Relaxed point defects in ZnMg3O4 (Pmmm)

Each is one defect in a periodic cell, named by the atoms that it adds and removes. Nearby atoms may have rearranged, and its site needn't be the most stable one. Unless it was free, the lattice is the bulk crystal's, which may come from another functional.

Li in place of one Mg atom (LiMg35O48Zn12, charge -1), loosely relaxed in r2SCAN:
96
Lattice="0 8.4372 -5.9681 0 8.4372 5.9681 8.964 0 -5.9681" pbc="T T T"
O 7.43 8.435 -10.453
Mg 6.01 8.429 -8.958
O 7.468 4.214 -7.5
Mg 4.484 6.33 -7.463
Mg 7.496 6.353 -7.487
O 4.474 8.438 -7.506
O 7.429 8.436 -7.459
Mg 7.495 10.519 -7.488
O 7.467 12.659 -7.5
Zn 5.982 4.214 -5.969
O 2.993 6.315 -5.972
O 5.973 6.314 -5.974
Zn 2.989 8.436 -5.968
Zn 5.98 8.435 -5.972
O 2.995 10.556 -5.969
O 5.977 10.556 -5.972
Zn 5.982 12.654 -5.97
Zn 0.002 8.437 -5.91
Mg 4.486 2.109 -4.479
Mg 7.492 2.08 -4.455
Mg 4.481 6.329 -4.478
Mg 7.47 6.332 -4.485
Mg 1.476 6.353 -4.455
O 1.54 8.436 -4.484
Mg 1.475 10.519 -4.455
Mg 4.484 10.544 -4.478
Mg 7.473 10.54 -4.485
Mg 7.495 14.791 -4.454
O 4.484 4.219 -4.436
O 7.471 4.222 -4.442
O 4.497 8.437 -4.438
O 7.479 8.436 -4.437
O 7.47 12.65 -4.442
O 4.484 12.656 -4.435
O 2.989 2.101 -2.987
O 5.975 2.102 -2.985
Mg 2.988 4.211 -2.987
Mg 5.98 4.212 -2.988
O 0.004 6.266 -2.986
O 2.992 6.32 -2.984
O 5.981 6.319 -2.988
Li 0 8.431 -2.981
Mg 2.962 8.431 -2.987
Mg 5.981 8.429 -2.987
O 2.993 10.542 -2.986
O 5.982 10.538 -2.989
O 0.002 10.601 -2.988
Mg 2.989 12.649 -2.987
Mg 5.981 12.645 -2.988
Mg 0.002 12.654 -2.985
O 2.99 14.756 -2.989
O 5.976 14.754 -2.985
Mg 1.498 2.104 -1.488
Mg 4.484 2.109 -1.493
O 1.5 4.213 -1.532
O 4.485 4.22 -1.537
Mg 4.485 6.33 -1.496
Mg 7.475 6.333 -1.493
Mg 1.476 6.353 -1.516
O 1.539 8.436 -1.491
O 4.496 8.438 -1.534
O 7.477 8.436 -1.537
Mg 1.474 10.519 -1.52
Mg 4.486 10.546 -1.497
Mg 7.472 10.54 -1.49
O 1.5 12.66 -1.532
O 4.484 12.657 -1.538
Mg 1.496 14.772 -1.492
Zn 0.002 8.436 -0.063
O 0.002 2.114 -0.001
Zn 0.003 4.217 -0.004
Zn 2.984 4.216 -0.003
O 0.002 6.323 -0.002
O 2.997 6.314 -0.004
O 5.978 6.314 -0.004
Zn 2.987 8.435 -0.004
Zn 5.981 8.435 0
O 0.003 10.55 -0.004
O 2.995 10.556 -0.006
O 5.975 10.555 -0.003
Zn 0.002 12.655 -0.003
Zn 2.985 12.654 -0.001
O 0.003 14.76 -0.003
O 1.499 4.224 1.528
Mg 1.5 6.334 1.481
Mg 4.488 6.33 1.488
O 1.49 8.438 1.531
O 4.472 8.438 1.531
Mg 1.498 10.541 1.483
O 1.498 12.65 1.526
O 0.004 6.319 2.976
Mg 0.004 8.43 2.983
Mg 2.986 8.429 2.98
O 0.004 10.542 2.981
Mg 0.003 12.647 2.982
O 1.492 8.438 4.432

Li in place of one Mg atom (LiMg35O48Zn12, charge +1), loosely relaxed in r2SCAN:
96
Lattice="0 8.4372 -5.9681 0 8.4372 5.9681 8.964 0 -5.9681" pbc="T T T"
O 7.431 8.436 -10.447
O 8.937 6.198 -8.951
O 8.939 10.679 -8.952
Mg 5.996 8.437 -8.95
Li 8.662 8.429 -8.949
O 7.478 4.189 -7.477
Mg 4.504 6.326 -7.467
Mg 7.489 6.328 -7.485
O 4.497 8.437 -7.522
O 7.431 8.436 -7.453
Mg 4.505 10.548 -7.469
Mg 7.491 10.544 -7.485
O 7.478 12.684 -7.475
Zn 3.095 8.436 -6.064
Zn 5.986 4.218 -5.967
O 5.974 6.322 -5.967
Zn 5.986 8.436 -5.979
O 5.973 10.55 -5.967
Zn 5.986 12.655 -5.968
O 2.959 6.409 -5.92
Zn 8.843 8.436 -5.921
O 2.96 10.462 -5.922
Mg 4.505 2.111 -4.466
O 4.467 4.201 -4.453
O 7.48 4.247 -4.46
Mg 4.49 6.302 -4.48
Mg 7.46 6.329 -4.476
O 4.51 8.437 -4.461
Mg 7.461 10.544 -4.476
Mg 4.489 10.573 -4.479
O 7.48 12.626 -4.46
O 4.468 12.673 -4.453
Mg 4.504 14.763 -4.467
Mg 7.491 2.107 -4.449
Mg 1.464 6.297 -4.397
O 7.463 8.436 -4.413
Mg 1.464 10.574 -4.399
Mg 7.49 14.765 -4.45
O 1.428 8.437 -3.777
O 2.99 2.094 -2.983
O 5.983 2.122 -2.983
Mg 2.994 4.194 -2.983
Mg 5.985 4.217 -2.984
Mg 8.956 4.261 -2.983
O 3.023 6.299 -2.983
O 5.972 6.321 -2.983
Mg 3.229 8.438 -2.982
Mg 6.014 8.437 -2.981
O 3.021 10.577 -2.984
O 5.972 10.553 -2.983
Mg 8.957 12.615 -2.983
Mg 2.993 12.681 -2.984
Mg 5.984 12.657 -2.984
O 2.991 14.781 -2.983
O 5.982 14.751 -2.983
O 1.427 8.437 -2.188
Mg 1.465 6.295 -1.569
O 7.464 8.436 -1.551
Mg 1.464 10.577 -1.568
Mg 1.496 2.089 -1.475
O 1.504 4.184 -1.508
O 4.467 4.201 -1.514
Mg 4.49 6.301 -1.486
Mg 7.46 6.329 -1.49
O 4.509 8.437 -1.503
Mg 7.46 10.544 -1.491
Mg 4.489 10.572 -1.487
O 1.504 12.688 -1.507
O 4.468 12.672 -1.514
Mg 1.497 14.783 -1.475
O 0.028 2.037 0.035
Zn 0.002 4.217 -0.001
Zn 2.98 4.217 0.001
O 5.974 6.321 0.001
O 0.028 6.398 -0.035
O 2.959 6.41 -0.045
Zn 5.986 8.436 0.014
Zn 8.844 8.436 -0.041
O 0.028 10.474 -0.034
O 2.96 10.462 -0.045
O 5.973 10.55 0
Zn 0.002 12.654 0
Zn 2.981 12.655 0
O 0.028 14.834 0.036
Zn 3.096 8.436 0.101
O 1.503 4.249 1.508
Mg 1.496 6.345 1.477
O 1.495 8.435 1.495
Mg 1.496 10.526 1.477
O 1.504 12.622 1.508
O 4.498 8.437 1.558
O 0.005 6.346 2.986
Mg 0.005 8.438 2.986
Mg 2.999 8.438 2.986
O 0.006 10.53 2.985
O 1.495 8.436 4.477
